Relaxed surfaces of Ta (Cmmm)

Miller indices refer to the conventional cell with roughly a = 5.3 Å, b = 19.7 Å, c = 5.3 Å. A slab's termination, or an adsorbate's site, needn't be the most stable one. Unless it was free, the lattice is the bulk crystal's, which may come from another functional.

A (151) slab (Ta60), relaxed in r2SCAN with the first 22 atoms held:
60
Lattice="7.5085 0 0 1.9455 13.5942 0 0 0 25.588" pbc="T T F"
Ta 3.864 12.185 10.744
Ta 8.545 8.43 11.039
Ta 5.727 10.044 11.295
Ta 8.537 11.642 11.506
Ta 2.864 0.979 11.725
Ta 3.836 7.776 11.725
Ta 6.644 3.909 11.944
Ta 1.945 5.508 12.155
Ta 6.636 7.121 12.411
Ta 3.809 3.366 12.706
Ta 5.672 0.869 12.918
Ta 2.917 10.329 12.882
Ta 2.918 13.277 13.083
Ta 5.727 12.09 13.248
Ta 0.974 2.63 13.284
Ta 7.591 9.593 13.46
Ta 4.764 5.838 13.755
Ta 1.945 7.452 14.011
Ta 4.756 9.05 14.222
Ta 7.563 5.184 14.441
Ta 8.536 11.981 14.441
Ta 2.862 1.317 14.66
Ta 0.986 2.085 7.685
Ta 1.218 4.912 7.653
Ta 5.445 5.923 7.907
Ta 3.709 3.632 8.098
Ta 5.85 0.876 8.157
Ta 8.161 7.948 8.168
Ta 5.092 11.045 8.572
Ta 2.268 12.603 8.592
Ta 2.736 0.688 8.932
Ta 6.623 3.538 8.943
Ta 7.732 10.476 9.087
Ta 2.803 6.545 9.238
Ta 5.639 8.075 9.48
Ta 3.009 9.668 9.658
Ta 7.537 5.898 9.962
Ta 1.9 3.476 10.223
Ta 6.678 12.912 10.2
Ta 4.77 2.237 10.324
Ta 7.561 1.087 10.517
Ta 4.674 5.206 10.595
Ta 5.662 2.944 14.871
Ta 2.837 4.555 15.1
Ta 7.543 0.757 15.466
Ta 6.7 7.699 15.544
Ta 3.875 11.892 15.514
Ta 1.934 9.488 15.811
Ta 6.672 10.647 16.006
Ta 6.679 13.584 16.04
Ta 3.868 7.051 16.197
Ta 0.847 3.288 16.396
Ta 5.878 4.964 16.659
Ta 1.233 6.35 16.685
Ta 3.804 2.81 17.051
Ta 4.407 9.557 17.099
Ta 9.089 12.109 17.142
Ta 1.988 0.644 17.307
Ta 6.253 1.997 17.544
Ta 5.313 12.023 17.892
